Relaxed structures from a DFT study of interstitial H in amorphous In-Ga-Zn oxide (In:Ga:Zn = 2:2:1)

They can include metastable forms and reference structures, such as a clean host or a free molecule. Learned potentials proposed many of the starting structures, and made any amorphous part.

A periodic cell (Ga28HIn28O98Zn14, charge -1), relaxed in r2SCAN:
169
Lattice="13.0333 0 0 0 13.0333 0 0 0 13.0333" pbc="T T T"
H 12.112 2.933 0.025
Ga 11.226 7.064 0.038
O 0.524 0.408 0.102
O 1.83 6.197 0.096
In 7.49 2.625 0.213
O 9.674 2.525 0.342
O 8.093 11.338 0.267
Ga 4.635 0.144 0.472
O 10.489 5.404 0.516
O 5.451 9.769 0.485
In 11.723 12.341 0.474
Zn 0.459 2.295 0.668
Zn 3.474 10.2 0.669
O 6.495 0.878 0.835
O 1.954 3.471 0.78
Zn 12.938 9.324 1.145
In 8.521 5.738 1.426
O 3.396 1.157 1.524
Ga 3.022 6.205 1.486
Ga 6.802 10.82 1.474
In 1.794 12.75 1.624
O 4.141 4.747 1.715
O 11.922 7.712 1.678
In 5.707 7.988 1.693
O 0.03 11.131 1.679
Ga 10.779 2.162 1.82
O 3.652 7.876 1.795
O 10.468 0.273 1.912
O 5.351 11.962 1.946
Ga 3.337 2.985 2.013
O 7.447 3.879 1.953
O 7.426 9.181 2.214
O 2.772 10.964 2.333
O 12.556 2.013 2.362
O 6.59 6.284 2.421
Ga 5.777 4.569 2.652
In 6.21 0.69 2.946
O 5.166 2.604 2.902
O 12.586 5.098 2.852
O 1.025 8.847 2.934
O 10.126 3.357 3.043
O 1.941 6.285 3.01
O 9.628 6.362 3.042
Ga 0.17 6.923 2.997
O 7.983 11.582 3.107
Ga 9.331 12.832 3.314
Ga 10.855 5.011 3.382
Zn 10.658 7.947 3.415
Ga 1.126 10.691 3.352
O 8.127 1.18 3.521
Zn 8.3 3.053 3.545
Zn 2.86 8.351 3.586
O 0.946 12.579 3.611
O 2.536 3.295 3.692
O 4.83 9.256 3.691
Ga 8.268 9.858 3.738
Zn 0.391 3.578 3.882
O 10.089 9.682 3.873
In 4.181 11.225 3.888
Zn 12.476 0.671 4.019
O 5.144 4.745 4.454
O 12.229 7.453 4.5
In 2.838 5.292 4.621
O 5.319 12.772 4.589
Zn 4.232 2.765 4.68
O 10.596 12.67 4.686
O 2.329 10.469 4.878
O 12.605 2.27 5.04
In 5.654 8.093 5.138
O 7.922 3.905 5.207
O 10.81 5.059 5.244
O 3.423 7.263 5.221
Zn 11.075 10.761 5.157
O 7.404 9.395 5.282
O 0.789 4.96 5.442
Ga 6.455 4.849 5.776
O 6.756 6.637 6.011
Ga 9.474 4.235 6.129
O 5.088 2.163 6.223
In 12.304 6.262 6.171
O 12.684 10.223 6.222
O 3.132 4.311 6.408
Ga 1.469 10.607 6.523
In 5.904 0.3 6.551
O 7.915 0.737 6.83
Ga 12.115 2.323 6.77
In 9.876 0 6.893
O 9.892 10.892 6.868
O 10.358 2.937 7.145
O 5.089 8.451 7.111
In 8.362 9.375 7.125
O 4.312 12.057 7.113
O 11.83 0.559 7.206
Ga 1.454 4.577 7.212
O 10.201 8.213 7.195
In 2.934 7.601 7.277
O 8.85 5.23 7.535
O 1.415 12.161 7.484
O 5.935 4.659 7.565
O 1.106 6.48 7.614
O 2.539 9.588 7.67
In 4.133 3.158 7.8
O 0.194 3.326 7.854
In 11.484 9.756 7.904
In 4.74 10.249 8.002
O 11.505 5.873 8.102
In 6.14 6.824 8.128
Ga 2.944 12.92 8.097
Ga 9.667 6.761 8.217
O 6.919 10.472 8.248
O 2.766 1.661 8.263
O 7.973 7.758 8.588
Zn 12.891 12.721 8.565
Ga 7.84 1.183 8.728
O 6.101 0.568 8.795
O 4.114 6.671 8.775
O 2.436 4.287 8.9
O 9.436 0.38 9.006
In 9.954 4 8.981
O 8.068 2.989 9.097
Ga 6.653 4.092 9.209
O 11.786 11.28 9.333
O 12.288 8.603 9.439
In 1.233 2.629 9.634
O 5.174 3.117 9.586
In 12.832 6.617 9.594
O 3.502 12.319 9.814
Ga 3.062 5.7 9.882
O 9.718 5.968 9.946
O 4.529 9.64 9.944
O 0.448 0.774 9.993
Ga 7.39 10.368 10.016
O 6.546 5.698 10.177
Zn 10.269 12.174 10.183
Ga 5.239 12.835 10.226
O 1.763 6.944 10.38
O 9.182 10.55 10.369
Zn 2.852 10.308 10.494
O 10.649 3.095 10.693
O 1.242 11.092 10.917
In 8.354 7.021 11.02
In 12.543 10.018 10.954
O 6.457 11.664 10.952
O 0.547 4.17 11.067
O 7.243 8.837 11.158
In 1.841 0.019 11.378
O 2.429 2.076 11.372
In 4.34 2.752 11.4
O 3.557 4.823 11.442
O 8.052 1.443 11.512
O 12.08 6.346 11.581
Ga 9.879 1.713 11.665
In 5.188 8.744 11.668
O 10.717 0.12 11.82
O 5.029 0.8 11.764
In 11.605 4.373 12.044
Ga 5.983 5.449 12.042
Ga 1.75 7.72 12.062
O 3.072 9.013 12.163
Ga 1.891 4.487 12.277
Zn 7.428 12.821 12.26
O 0.23 8.637 12.414
In 9.27 9.944 12.373
O 5.858 3.679 12.479
O 9.666 7.95 12.528
O 7.761 5.713 12.555
O 11.269 10.508 12.593
O 5.233 6.957 12.706
O 3.172 12.093 12.925

A periodic cell (Ga28HIn28O98Zn14, charge -1), relaxed in HSE06:
169
Lattice="13.0333 0 0 0 13.0333 0 0 0 13.0333" pbc="T T T"
H 12.069 2.915 0.002
Ga 11.237 7.061 0.006
O 0.534 0.408 0.118
O 1.86 6.197 0.098
In 7.47 2.587 0.213
O 8.085 11.293 0.277
O 9.648 2.522 0.365
Ga 4.639 0.153 0.466
O 10.499 5.404 0.466
O 5.466 9.732 0.483
In 11.737 12.35 0.486
Zn 0.437 2.308 0.671
Zn 3.517 10.224 0.677
O 6.485 0.856 0.838
O 1.952 3.459 0.78
Zn 12.959 9.309 1.142
In 8.548 5.665 1.408
O 3.401 1.155 1.52
Ga 3.031 6.178 1.503
Ga 6.792 10.793 1.489
In 5.752 7.922 1.629
In 1.813 12.756 1.615
O 4.148 4.714 1.701
O 11.937 7.693 1.655
O 0.018 11.115 1.687
Ga 10.757 2.157 1.829
O 3.728 7.806 1.85
O 10.466 0.263 1.916
O 7.447 3.837 1.941
O 5.352 11.947 1.94
Ga 3.33 2.976 2.018
O 7.376 9.163 2.263
O 2.777 10.979 2.328
O 12.529 2.019 2.354
O 6.62 6.231 2.364
Ga 5.781 4.543 2.635
In 6.199 0.666 2.945
O 5.169 2.579 2.904
O 12.586 5.093 2.865
O 1.049 8.844 2.924
O 10.114 3.359 3.049
O 1.943 6.268 3.014
O 9.643 6.34 3.003
Ga 0.177 6.913 2.987
O 7.991 11.559 3.107
Ga 1.127 10.7 3.326
Ga 9.325 12.818 3.314
Ga 10.859 5.002 3.392
Zn 10.664 7.93 3.394
O 8.111 1.157 3.506
Zn 8.294 3.03 3.56
Zn 2.881 8.346 3.588
O 0.951 12.599 3.568
O 2.543 3.304 3.695
O 4.77 9.294 3.768
Ga 8.254 9.847 3.76
Zn 0.403 3.587 3.905
O 10.067 9.648 3.888
In 4.141 11.243 3.915
Zn 12.498 0.694 4.007
O 5.156 4.731 4.436
O 12.238 7.446 4.486
In 2.841 5.295 4.634
O 5.303 12.77 4.589
Zn 4.245 2.766 4.675
O 10.573 12.656 4.693
O 2.282 10.522 4.873
O 12.601 2.278 5.052
O 7.934 3.922 5.207
O 10.811 5.077 5.246
O 3.416 7.248 5.24
In 5.639 8.137 5.164
Zn 11.043 10.744 5.169
O 7.398 9.407 5.312
O 0.798 4.97 5.454
Ga 6.459 4.867 5.757
O 6.723 6.653 5.99
Ga 9.481 4.255 6.134
O 5.072 2.144 6.229
In 12.322 6.267 6.153
O 12.663 10.224 6.245
O 3.127 4.301 6.406
Ga 1.448 10.607 6.527
In 5.889 0.293 6.551
O 7.901 0.712 6.819
Ga 12.109 2.336 6.783
O 9.875 10.901 6.882
In 9.866 13.021 6.889
O 5.087 8.455 7.134
O 4.316 12.049 7.135
O 11.801 0.581 7.215
O 10.369 2.982 7.169
Ga 1.458 4.582 7.221
O 10.169 8.267 7.24
In 8.343 9.39 7.152
In 2.938 7.598 7.281
O 5.939 4.669 7.544
O 8.856 5.241 7.537
O 1.412 12.15 7.503
O 1.128 6.48 7.617
O 2.544 9.579 7.633
In 4.115 3.14 7.784
O 0.202 3.331 7.857
In 11.472 9.782 7.921
In 4.726 10.242 8.022
O 11.523 5.967 8.071
In 6.136 6.819 8.115
Ga 2.939 12.913 8.106
Ga 9.671 6.772 8.206
O 2.757 1.652 8.251
O 6.904 10.463 8.273
O 7.955 7.745 8.578
Zn 12.883 12.74 8.564
Ga 7.832 1.172 8.704
O 6.1 0.561 8.796
O 4.116 6.667 8.773
O 2.436 4.283 8.898
O 9.42 0.372 8.986
In 9.896 3.997 8.999
O 8.039 2.977 9.087
Ga 6.63 4.088 9.184
O 11.781 11.296 9.346
O 12.318 8.651 9.439
In 1.245 2.634 9.634
O 5.153 3.12 9.558
In 12.838 6.674 9.57
O 3.504 12.335 9.824
Ga 3.06 5.695 9.876
O 9.719 5.972 9.927
O 0.457 0.792 9.99
O 4.515 9.655 9.962
Ga 7.375 10.377 10.038
O 6.56 5.679 10.161
Zn 10.27 12.203 10.193
Ga 5.238 12.85 10.233
O 1.762 6.933 10.386
O 9.159 10.589 10.396
Zn 2.87 10.352 10.568
O 10.611 3.115 10.705
In 8.374 7.041 11.001
In 12.562 10.044 10.958
O 1.244 11.123 10.953
O 6.437 11.669 10.966
O 0.558 4.133 11.098
O 7.231 8.825 11.135
In 1.831 0.047 11.383
O 2.454 2.073 11.354
In 4.352 2.766 11.382
O 3.551 4.811 11.431
O 8.065 1.418 11.539
O 12.095 6.343 11.546
Ga 9.882 1.725 11.697
In 5.187 8.735 11.658
O 10.733 0.142 11.837
O 5.03 0.823 11.763
In 11.626 4.375 12.016
Ga 6.03 5.45 12.018
Ga 1.758 7.716 12.063
O 3.082 9.006 12.189
Ga 1.904 4.482 12.285
Zn 7.436 12.791 12.273
O 5.893 3.68 12.438
O 0.243 8.643 12.4
In 9.306 9.964 12.37
O 7.782 5.769 12.548
O 9.71 7.98 12.468
O 11.287 10.541 12.578
O 5.247 6.946 12.668
O 3.187 12.101 12.917

A periodic cell (Ga28HIn28O98Zn14, charge -1), relaxed in r2SCAN:
169
Lattice="13.0333 0 0 0 13.0333 0 0 0 13.0333" pbc="T T T"
O 11.09 2.688 0.215
O 10.555 5.798 0.341
O 1.622 6.366 0.277
In 11.799 12.613 0.336
O 2.633 3.404 0.364
O 5.298 9.692 0.448
O 8.103 11.286 0.364
Ga 4.527 0.174 0.498
In 6.801 2.637 0.505
Zn 3.268 10.32 0.692
O 6.36 0.648 0.945
O 10.677 8.567 1.076
Zn 12.353 9.657 1.135
In 8.589 5.839 1.317
Ga 6.653 10.65 1.271
O 3.317 1.063 1.669
Ga 2.721 6.542 1.735
In 5.528 7.988 1.704
O 12.945 11.444 1.733
O 7.619 4.033 1.839
In 1.387 0.226 2.021
O 10.719 0.473 1.957
Ga 11.415 2.238 1.979
Ga 3.429 2.963 1.968
O 3.44 8.173 2.035
O 5.274 2.964 2.108
O 5.362 11.736 2.059
O 0.22 2.081 2.211
O 7.349 9.203 2.23
O 3.821 5.182 2.314
O 2.615 11.239 2.319
O 6.535 6.368 2.441
Ga 5.715 4.72 2.659
O 0.353 9.138 2.864
In 6.572 0.198 3.016
O 10.411 3.389 2.96
H 12.628 4.638 2.952
O 9.638 6.188 3.01
Zn 10.487 7.946 2.956
O 1.637 6.428 3.226
O 8.267 1.3 3.325
Zn 8.536 3.183 3.346
Ga 1.025 10.803 3.264
O 8.153 11.733 3.277
Ga 9.542 12.994 3.295
Ga 11.116 5.108 3.443
O 2.629 3.114 3.669
Ga 8.234 9.927 3.709
O 4.958 9.346 3.817
O 10.027 9.6 3.801
In 4.129 11.272 3.797
Zn 0.524 3.283 3.913
Ga 0.493 7.679 3.928
Zn 3.134 8.53 3.936
O 0.898 12.519 3.999
O 11.861 6.965 4.059
O 5.269 4.424 4.475
In 2.915 5.216 4.46
O 5.256 12.831 4.56
O 2.28 10.171 4.759
O 10.574 12.622 4.786
Zn 4.093 2.716 4.88
Zn 12.51 0.22 4.994
O 12.53 2.147 5.051
O 8.024 3.792 5.12
O 3.705 7.083 5.149
In 5.833 8.05 5.141
Zn 10.89 10.637 5.105
O 10.971 4.831 5.288
O 7.46 9.417 5.297
O 0.834 4.802 5.439
Ga 6.546 4.664 5.804
O 0.874 7.756 5.755
O 6.754 6.477 6.011
Ga 9.528 4.13 6.082
In 12.381 6.217 6.071
O 5.176 2.099 6.24
O 12.534 10.311 6.15
O 3.162 4.121 6.295
Ga 1.357 10.325 6.419
In 5.851 0.191 6.556
O 7.861 0.695 6.748
Ga 12.016 2.323 6.777
O 9.768 10.875 6.856
In 9.819 12.977 6.898
O 11.88 0.447 7.032
In 2.722 7.452 6.988
O 4.325 11.845 7.012
O 5.223 8.49 7.081
O 10.278 2.818 7.215
Ga 1.492 4.338 7.169
O 10.05 8.253 7.207
In 8.222 9.4 7.23
O 8.85 5.14 7.443
O 1.431 11.934 7.353
O 5.962 4.52 7.604
O 2.385 9.38 7.681
In 4.184 3.055 7.821
In 11.372 9.748 7.828
O 2.758 1.478 7.899
O 0.161 3.18 7.877
O 11.496 6.017 7.929
O 1.296 6.092 7.998
Ga 2.962 12.719 7.976
In 6.007 6.738 8.066
Ga 9.628 6.696 8.098
In 4.823 10.179 8.132
O 6.915 10.567 8.439
Zn 12.892 12.489 8.415
O 3.948 6.535 8.472
Ga 7.773 1.201 8.597
O 7.872 7.674 8.555
O 6.044 0.611 8.773
O 9.378 0.432 8.938
O 2.446 3.99 8.883
In 9.768 3.953 9.023
O 7.932 2.935 9.25
O 12.475 8.725 9.247
O 11.59 11.286 9.268
In 1.358 2.21 9.372
Ga 6.51 4.058 9.36
In 12.774 6.713 9.424
Ga 2.727 5.754 9.572
O 5.043 3.062 9.699
Zn 2.244 9.381 9.713
O 3.607 12.375 9.711
O 9.639 5.932 9.84
O 0.541 0.415 9.889
O 4.173 9.36 9.858
O 6.449 5.75 10.158
Zn 10.152 12.268 10.201
Ga 5.194 0.082 10.346
O 1.725 7.29 10.345
Ga 7.31 10.546 10.258
O 10.585 3.186 10.717
In 8.271 7.255 10.722
O 1.267 10.701 10.675
O 9.06 10.755 10.665
In 12.381 10.049 10.866
O 6.933 8.908 11.088
O 6.445 11.965 11.09
O 2.385 1.8 11.163
O 3.227 5.043 11.223
In 2.014 12.594 11.236
O 12.238 6.262 11.351
In 4.042 3.012 11.51
O 9.975 8.245 11.512
In 4.864 8.749 11.656
O 10.623 0.235 11.784
O 0.451 3.801 11.841
O 4.99 1.139 11.882
Ga 9.997 1.915 11.936
Ga 6.027 5.706 12.047
In 11.515 4.455 12.108
Ga 1.497 7.833 12.131
O 8.217 1.706 12.28
O 5.721 3.96 12.388
Ga 1.862 4.796 12.416
O 2.847 8.985 12.397
Zn 7.573 12.908 12.43
O 7.732 6.253 12.533
O 12.874 8.554 12.505
O 11.373 10.761 12.539
Ga 11.223 7.38 12.599
In 9.448 9.92 12.612
Zn 1.066 2.168 12.669
O 3.455 11.988 12.69
O 4.985 6.982 12.793
O 0.718 0.33 12.983

A periodic cell (Ga28HIn28O98Zn14, charge -1), relaxed in HSE06:
169
Lattice="13.0333 0 0 0 13.0333 0 0 0 13.0333" pbc="T T T"
O 11.04 2.719 0.233
O 10.553 5.811 0.309
O 1.648 6.393 0.284
In 11.817 12.617 0.329
O 2.639 3.422 0.361
O 5.328 9.662 0.435
O 8.096 11.239 0.387
Ga 4.503 0.223 0.476
In 6.784 2.619 0.473
Zn 3.314 10.343 0.696
O 6.318 0.644 0.962
O 10.686 8.584 1.054
Zn 12.37 9.659 1.128
In 8.601 5.754 1.271
Ga 6.658 10.603 1.305
In 5.566 7.914 1.613
O 3.294 1.073 1.667
O 12.975 11.454 1.706
O 7.687 3.945 1.782
Ga 2.712 6.578 1.76
O 10.721 0.455 1.948
In 1.375 0.227 2.013
Ga 11.401 2.229 1.974
Ga 3.405 2.966 1.966
O 5.25 3.002 2.049
O 3.534 8.152 2.071
O 5.391 11.689 2.096
O 0.202 2.064 2.21
O 6.552 6.284 2.314
O 7.307 9.155 2.282
O 2.633 11.243 2.333
O 3.783 5.206 2.351
Ga 5.661 4.719 2.645
H 12.622 4.65 2.941
Zn 10.471 7.925 2.924
O 0.33 9.163 2.878
In 6.59 0.144 3.016
O 10.425 3.352 3.005
O 9.642 6.161 2.954
O 8.264 1.253 3.344
Zn 8.534 3.141 3.343
O 1.645 6.511 3.256
Ga 1.038 10.813 3.261
O 8.171 11.695 3.269
Ga 9.552 12.966 3.291
Ga 11.1 5.092 3.442
O 2.616 3.132 3.663
Ga 8.228 9.896 3.732
O 10.012 9.557 3.817
In 4.129 11.29 3.809
Zn 0.518 3.258 3.912
O 4.923 9.401 3.949
Ga 0.454 7.716 3.953
Zn 3.151 8.53 3.962
O 0.884 12.529 3.977
O 11.844 6.965 4.054
O 5.279 4.412 4.459
In 2.877 5.239 4.47
O 5.262 12.842 4.559
O 2.24 10.171 4.76
O 10.577 12.595 4.783
Zn 4.086 2.745 4.881
Zn 12.497 0.227 4.985
O 12.54 2.146 5.079
O 8.032 3.796 5.117
Zn 10.879 10.606 5.114
O 3.685 7.08 5.197
In 5.818 8.093 5.197
O 10.952 4.845 5.284
O 7.473 9.412 5.33
O 0.827 4.816 5.453
Ga 6.551 4.671 5.783
O 0.834 7.746 5.777
O 6.721 6.483 5.993
Ga 9.526 4.132 6.089
In 12.36 6.211 6.056
O 5.161 2.099 6.24
O 12.525 10.308 6.173
O 3.149 4.125 6.281
Ga 1.347 10.324 6.422
In 5.849 0.211 6.549
O 7.863 0.671 6.746
Ga 12.012 2.316 6.798
O 9.77 10.861 6.866
In 9.812 12.944 6.896
O 11.856 0.446 7.037
In 2.682 7.443 7.005
O 4.357 11.85 7.046
O 5.274 8.503 7.139
O 10.294 2.853 7.238
Ga 1.486 4.338 7.172
O 10.048 8.27 7.247
In 8.227 9.391 7.252
O 8.855 5.146 7.443
O 1.444 11.926 7.359
O 5.961 4.521 7.581
O 2.359 9.363 7.673
In 4.175 3.062 7.801
In 11.376 9.751 7.843
O 2.77 1.472 7.873
O 0.177 3.163 7.88
O 11.511 6.051 7.922
O 1.302 6.081 8.031
Ga 2.971 12.716 7.98
In 6.009 6.722 8.063
Ga 9.634 6.694 8.099
In 4.881 10.196 8.152
Zn 12.893 12.492 8.407
O 3.944 6.552 8.474
O 6.955 10.572 8.463
Ga 7.783 1.188 8.587
O 7.87 7.659 8.552
O 6.061 0.604 8.776
O 9.379 0.413 8.921
O 2.458 3.985 8.865
In 9.745 3.959 9.033
O 7.926 2.926 9.227
In 1.393 2.194 9.342
Ga 6.502 4.04 9.329
O 12.471 8.739 9.264
O 11.6 11.284 9.276
In 12.774 6.736 9.423
Ga 2.721 5.758 9.562
O 5.031 3.058 9.672
Zn 2.247 9.402 9.689
O 3.601 12.424 9.723
O 9.637 5.933 9.832
O 0.576 0.414 9.868
O 4.171 9.433 9.868
O 6.454 5.727 10.122
Zn 10.174 12.287 10.21
Ga 5.2 0.1 10.347
O 1.729 7.306 10.349
Ga 7.32 10.557 10.283
O 10.539 3.204 10.737
In 8.279 7.263 10.71
O 1.285 10.706 10.697
O 9.052 10.806 10.717
In 12.406 10.063 10.867
O 6.927 8.903 11.058
O 6.425 11.965 11.099
O 2.378 1.83 11.155
O 3.189 5.036 11.211
In 2.017 12.606 11.234
O 12.223 6.264 11.328
In 4.035 3.037 11.482
O 9.961 8.26 11.508
In 4.865 8.762 11.634
O 10.671 0.267 11.78
O 4.98 1.168 11.874
O 0.428 3.829 11.909
Ga 9.982 1.918 11.957
Ga 6.057 5.691 12.004
In 11.499 4.463 12.1
Ga 1.513 7.854 12.128
O 8.209 1.657 12.29
O 5.734 3.95 12.344
Ga 1.855 4.813 12.436
O 2.872 8.982 12.428
O 7.748 6.242 12.5
O 12.881 8.556 12.492
O 11.391 10.776 12.524
Zn 7.555 12.866 12.46
Ga 11.221 7.39 12.574
In 9.48 9.932 12.617
Zn 1.074 2.183 12.664
O 5.011 6.977 12.718
O 3.453 12.015 12.695
O 0.724 0.344 12.976

A periodic cell (Ga28HIn28O98Zn14, charge -1), relaxed in r2SCAN:
169
Lattice="13.0333 0 0 0 13.0333 0 0 0 13.0333" pbc="T T T"
Zn 0.861 2.256 -0.001
O 11.28 2.391 0.105
O 0.545 0.276 0.189
In 7.243 2.699 0.298
O 1.981 6.408 0.298
O 8.016 11.278 0.307
Ga 4.553 0.201 0.428
O 5.157 9.693 0.458
In 11.692 12.279 0.477
O 10.603 5.396 0.616
O 2.103 9.076 0.637
O 2.228 3.478 0.692
Zn 3.31 10.55 0.707
O 6.397 0.844 0.791
Zn 12.713 9.396 0.932
Ga 6.559 10.712 1.271
In 8.589 5.877 1.381
O 3.365 1.178 1.565
Ga 3.32 6.453 1.628
H 1.826 8.858 1.567
O 12.038 7.681 1.674
O 4.257 4.811 1.824
In 5.442 7.923 1.817
Ga 11.395 2.082 1.94
O 7.589 3.925 1.929
O 12.77 11.032 1.862
O 5.268 11.915 1.903
O 10.649 0.35 1.972
Ga 3.474 3.058 2.009
In 1.472 0.322 2.149
O 7.163 9.235 2.239
O 0.186 2.079 2.251
O 6.726 6.331 2.414
O 2.565 11.437 2.409
Ga 5.906 4.646 2.708
O 5.317 2.608 2.844
In 6.33 0.573 2.898
O 10.374 3.272 2.879
O 12.76 5.084 2.854
Ga 0.275 6.929 2.97
O 1.112 8.885 3.021
O 9.719 6.311 3.053
O 2.116 6.455 3.101
O 8.03 11.704 3.149
Ga 10.991 4.982 3.26
Ga 0.995 10.745 3.303
Ga 9.403 12.914 3.293
O 8.204 1.266 3.415
Zn 10.715 7.924 3.388
Zn 8.517 3.111 3.475
O 2.674 3.29 3.73
O 4.538 9.231 3.683
Ga 8.153 9.94 3.659
Zn 0.543 3.468 3.846
O 9.963 9.602 3.83
In 4.075 11.293 3.875
O 0.682 12.507 3.939
Zn 2.667 8.465 4.069
O 5.234 4.764 4.513
O 12.294 7.438 4.482
O 5.335 12.783 4.517
Zn 4.459 2.769 4.614
In 2.884 5.254 4.681
O 10.504 12.631 4.776
Zn 12.384 0.373 4.914
O 2.277 10.407 4.947
O 12.554 2.278 5.034
O 7.964 4.008 5.106
Zn 10.953 10.666 5.09
O 10.888 4.948 5.157
In 5.54 8.196 5.182
O 7.266 9.496 5.218
O 3.373 7.226 5.405
O 0.815 4.898 5.49
Ga 6.545 4.978 5.844
Ga 9.499 4.272 6.078
In 12.295 6.207 6.128
O 6.659 6.787 6.124
O 5.024 2.101 6.245
O 12.602 10.262 6.189
In 5.899 0.262 6.484
O 3.127 4.357 6.538
Ga 1.371 10.616 6.548
O 7.889 0.806 6.76
Ga 12.052 2.425 6.772
O 9.848 10.873 6.814
O 4.273 12.001 6.899
In 9.803 12.985 6.9
O 11.837 0.549 7.032
In 8.289 9.4 7.037
O 10.107 8.2 7.096
O 4.898 8.618 7.13
O 10.304 2.958 7.164
Ga 1.432 4.561 7.286
In 2.845 7.649 7.386
O 8.78 5.236 7.456
O 1.391 12.189 7.488
O 5.914 4.707 7.577
O 1.053 6.453 7.689
In 4.128 3.111 7.813
In 11.394 9.719 7.834
O 0.179 3.263 7.918
O 2.248 9.581 7.91
O 11.408 5.878 8.036
Ga 3.012 12.825 8.035
In 4.972 10.432 8.088
O 7.09 10.729 8.148
Ga 9.535 6.791 8.159
In 6.003 7.024 8.268
O 2.861 1.533 8.444
Zn 12.81 12.71 8.538
Ga 7.768 1.22 8.629
O 7.909 7.867 8.572
O 6.036 0.575 8.745
O 3.983 6.685 8.841
O 9.361 0.398 8.98
In 9.852 4.022 8.995
O 2.315 4.197 9.021
O 7.974 2.987 9.181
Ga 6.581 4.16 9.22
O 11.664 11.277 9.245
O 12.24 8.601 9.349
O 3.771 11.835 9.532
O 5.095 3.193 9.622
In 12.723 6.614 9.552
In 1.229 2.481 9.68
O 5.564 9.28 9.725
Zn 2.45 10.046 9.847
Ga 2.946 5.679 9.929
O 9.562 5.981 9.867
O 0.365 0.664 10.041
Ga 7.291 10.179 10.005
Zn 10.049 12.052 10.106
O 6.48 5.759 10.198
Ga 5.28 12.785 10.24
O 9.138 10.368 10.345
O 10.673 3.067 10.625
O 1.498 6.561 10.656
In 12.33 9.992 10.893
O 1.12 10.933 10.878
O 6.624 11.736 10.926
In 8.345 6.969 11.139
O 3.052 8.768 11.155
O 2.338 1.813 11.425
In 4.161 2.759 11.391
O 11.866 6.15 11.412
O 3.503 4.82 11.463
O 7.363 8.788 11.514
In 1.728 12.805 11.47
In 5.097 8.704 11.631
O 5.047 0.876 11.669
Ga 10.228 1.645 11.735
O 0.511 3.78 11.703
O 10.685 12.936 11.745
Ga 5.907 5.444 12.05
O 8.418 1.563 12.095
In 11.519 4.269 12.144
Ga 1.725 7.885 12.132
O 12.942 8.413 12.252
Zn 7.527 12.857 12.315
In 9.143 9.818 12.397
O 5.681 3.684 12.492
Ga 1.908 4.786 12.467
O 7.737 5.538 12.553
O 3.364 12.08 12.628
O 5.168 6.946 12.706
O 9.689 7.827 12.7
O 11.186 10.409 12.652
Ga 11.384 7.054 12.989
